Relaxed structures: I41/amd YSi2(001) on Fm-3m Fe3Al(100)

5 cells of YSi2(001) on 5 of Fe3Al(100), with [210] along [01-3]; the film is strained by +2.9% and +2.9% in the plane and −4.5% along its normal. The learned potential PET-MAD placed the film on the substrate, for up to three pairs of terminations. DFT then relaxed up to 6 Å on each side of the interface, with the rest of the substrate held and the rest of the film rigid, and the same atoms of each slab alone.

The interface (20 Al, 60 Fe, 40 Si and 20 Y atoms), relaxed in r2SCAN+rVV10:
140
Lattice="4.0691 8.1382 0 -8.1382 4.0691 0 0 0 38.4" pbc="T T F"
Fe 0 0 7.096
Al -2.035 2.035 7.096
Fe -4.069 4.069 7.096
Fe 0 4.069 7.096
Al -6.104 6.104 7.096
Al -2.035 6.104 7.096
Al 2.035 6.104 7.096
Fe -4.069 8.138 7.096
Fe 0 8.138 7.096
Al -2.035 10.173 7.096
Fe -4.069 2.035 8.535
Fe 0 2.035 8.535
Fe -6.104 4.069 8.535
Fe -2.035 4.069 8.535
Fe 2.035 4.069 8.535
Fe -4.069 6.104 8.535
Fe 0 6.104 8.535
Fe -2.035 8.138 8.535
Fe 2.035 8.138 8.535
Fe -4.069 10.173 8.535
Al 0 0 9.974
Fe -2.035 2.035 9.974
Al -4.069 4.069 9.974
Al 0 4.069 9.974
Fe -6.104 6.104 9.974
Fe -2.035 6.104 9.974
Fe 2.035 6.104 9.974
Al -4.069 8.138 9.974
Al 0 8.138 9.974
Fe -2.035 10.173 9.974
Fe -4.069 2.035 11.412
Fe 0 2.035 11.412
Fe -6.104 4.069 11.412
Fe -2.035 4.069 11.412
Fe 2.035 4.069 11.412
Fe -4.069 6.104 11.412
Fe 0 6.104 11.412
Fe -2.035 8.138 11.412
Fe 2.035 8.138 11.412
Fe -4.069 10.173 11.412
Al -6.104 6.104 12.841
Al -2.047 2.026 12.882
Fe -4.058 4.066 12.867
Fe -0.01 4.072 12.867
Al -2.022 6.113 12.881
Al 2.024 6.114 12.881
Fe -4.065 8.149 12.866
Fe 0 8.138 12.901
Al -2.023 10.163 12.882
Fe -4.073 12.197 12.866
Fe 0 2.021 14.276
Fe -6.097 4.068 14.277
Fe 2.027 4.071 14.275
Fe -4.068 6.116 14.275
Fe -4.068 10.173 14.348
Fe -4.043 2.067 14.365
Fe -2.033 4.069 14.354
Fe -0.025 6.07 14.365
Fe 2.066 8.111 14.364
Fe -2.066 8.165 14.363
Fe -6.102 6.105 15.616
Al -0.001 8.138 15.743
Fe -1.948 2.013 15.763
Al 0.029 4.008 15.783
Al -8.082 4.083 15.786
Al -4.094 4.128 15.781
Fe 2.022 6.018 15.769
Fe -2.121 6.125 15.762
Al -4.127 8.122 15.781
Fe -2.02 10.261 15.769
Fe -3.935 2.074 17.226
Fe -0.135 6.061 17.22
Fe 2.071 8.015 17.219
Fe -2.076 8.269 17.219
Fe 0.3 1.998 17.324
Fe -2.034 4.07 17.28
Fe -6.073 4.352 17.329
Fe -4.361 6.138 17.322
Fe -6.129 7.857 17.336
Fe -4.066 10.168 17.306
Si -1.78 1.96 18.3
Si 1.943 5.885 18.306
Si -2.279 6.182 18.299
Si -1.947 10.405 18.314
Si -0.001 8.13 18.489
Y -6.096 6.095 19.973
Y -3.698 2.897 20.104
Y -0.36 5.223 20.098
Y 2.979 7.834 20.079
Y -2.951 8.434 20.085
Si 2.443 4.915 20.746
Si -0.779 2.464 20.776
Si -3.272 5.662 20.761
Si -2.427 11.348 20.783
Si 0.009 8.128 21
Si -2.384 1.274 22.143
Si 0.881 3.654 22.138
Si -4.922 4.477 22.141
Si -1.669 6.846 22.142
Si -4.068 10.161 22.126
Y -2.025 4.06 23.275
Y -7.719 4.896 23.302
Y 1.25 6.498 23.295
Y -4.469 7.295 23.301
Y -1.232 9.761 23.297
Si 0.819 3.65 24.447
Si -4.878 4.464 24.447
Si -1.622 6.906 24.447
Si 1.633 9.347 24.447
Si -4.064 10.161 24.447
Si -3.646 2.846 25.592
Si -0.391 5.287 25.592
Si -6.088 6.101 25.592
Si 2.865 7.729 25.592
Si -2.832 8.542 25.592
Y -0.802 2.437 26.709
Y -6.499 3.251 26.709
Y -3.243 5.693 26.709
Y 0.012 8.134 26.709
Y -5.685 8.948 26.709
Si -3.648 2.843 27.876
Si -0.393 5.285 27.876
Si -6.089 6.098 27.876
Si 2.863 7.726 27.876
Si -2.834 8.54 27.876
Si -2.021 4.072 29.061
Si -7.718 4.886 29.061
Si 1.234 6.513 29.061
Si -4.462 7.327 29.061
Si -1.207 9.769 29.061
Y -2.424 1.217 30.268
Y 0.831 3.658 30.268
Y -4.865 4.472 30.268
Y -1.61 6.913 30.268
Y -4.051 10.169 30.268
Si -2.019 4.061 31.336
Si -7.716 4.875 31.336
Si 1.237 6.503 31.336
Si -4.46 7.316 31.336
Si -1.205 9.758 31.336

The strained slab of I41/amd YSi2(001) alone (40 Si and 20 Y atoms), relaxed in r2SCAN+rVV10:
60
Lattice="4.0691 8.1382 0 -8.1382 4.0691 0 0 0 25.92" pbc="T T F"
Si -0.803 2.437 6.674
Si -6.5 3.251 6.674
Si -3.245 5.692 6.674
Si 0.011 8.133 6.674
Si -5.686 8.947 6.674
Y -3.652 2.845 7.765
Y -0.397 5.286 7.764
Y -6.093 6.1 7.765
Y 2.859 7.728 7.764
Y -2.838 8.542 7.764
Si -0.805 2.44 8.934
Si -6.502 3.254 8.933
Si -3.247 5.695 8.933
Si 0.008 8.137 8.934
Si -5.689 8.951 8.933
Si -2.429 1.214 10.108
Si 0.826 3.656 10.108
Si -4.871 4.47 10.108
Si -1.615 6.911 10.108
Si -4.057 10.166 10.108
Y -2.025 4.063 11.273
Y -7.722 4.877 11.273
Y 1.231 6.504 11.273
Y -4.466 7.318 11.273
Y -1.211 9.76 11.273
Si 0.819 3.653 12.387
Si -4.878 4.467 12.387
Si -1.623 6.908 12.387
Si 1.632 9.35 12.387
Si -4.064 10.163 12.387
Si -3.647 2.848 13.532
Si -0.391 5.29 13.532
Si -6.088 6.104 13.532
Si 2.864 7.731 13.532
Si -2.833 8.545 13.532
Y -0.802 2.44 14.649
Y -6.499 3.254 14.649
Y -3.244 5.695 14.649
Y 0.012 8.137 14.649
Y -5.685 8.95 14.649
Si -3.648 2.846 15.817
Si -0.393 5.287 15.817
Si -6.09 6.101 15.817
Si 2.862 7.729 15.817
Si -2.835 8.542 15.817
Si -2.022 4.074 17.002
Si -7.718 4.888 17.002
Si 1.234 6.516 17.002
Si -4.463 7.33 17.002
Si -1.208 9.771 17.002
Y -2.424 1.219 18.208
Y 0.831 3.661 18.208
Y -4.866 4.475 18.208
Y -1.611 6.916 18.208
Y -4.052 10.171 18.208
Si -2.019 4.064 19.277
Si -7.716 4.877 19.277
Si 1.236 6.505 19.277
Si -4.461 7.319 19.277
Si -1.206 9.76 19.277
